Relaxed crystal structures

Na3NbS4 (I-43m), relaxed in r2SCAN:
{"group": "I-43m", "cell": {"a": 7.147}, "sites": [["Nb", "2a", 0, 0, 0], ["Na", "6b", 0, 0.5, 0.5], ["S", "8c", 0.1848, 0.1848, 0.1848]]}

K3NbS4 (I-43m), relaxed in r2SCAN:
{"group": "I-43m", "cell": {"a": 7.757}, "sites": [["Nb", "2a", 0, 0, 0], ["K", "6b", 0, 0.5, 0.5], ["S", "8c", 0.1705, 0.1705, 0.1705]]}

Li3NbS4 (I-42m), relaxed in r2SCAN:
{"group": "I-42m", "cell": {"a": 5.634, "c": 10.968}, "sites": [["Nb", "2a", 0, 0, 0], ["Li", "2b", 0, 0, 0.5], ["Li", "4d", 0, 0.5, 0.25], ["S", "8i", 0.2343, 0.2343, 0.1199]]}

Na3NbS4 (I-42m), relaxed in r2SCAN:
{"group": "I-42m", "cell": {"a": 6.179, "c": 11.802}, "sites": [["Nb", "2a", 0, 0, 0], ["Na", "2b", 0, 0, 0.5], ["Na", "4d", 0, 0.5, 0.25], ["S", "8i", 0.2145, 0.2145, 0.1104]]}

K3NbS4 (R3m), relaxed in r2SCAN:
{"group": "R3m", "cell": {"a": 11.282, "c": 6.378}, "sites": [["K", "9b", 0.1595, 0.8405, 0], ["Nb", "3a", 0, 0, 0.6277], ["S", "3a", 0, 0, 0.9837], ["S", "9b", 0.1119, 0.8881, 0.5168]]}

Li3NbS4 (P-43m), relaxed in r2SCAN:
{"group": "P-43m", "cell": {"a": 5.578}, "sites": [["Nb", "1a", 0, 0, 0], ["Li", "3c", 0, 0.5, 0.5], ["S", "4e", 0.2365, 0.2365, 0.2365]]}
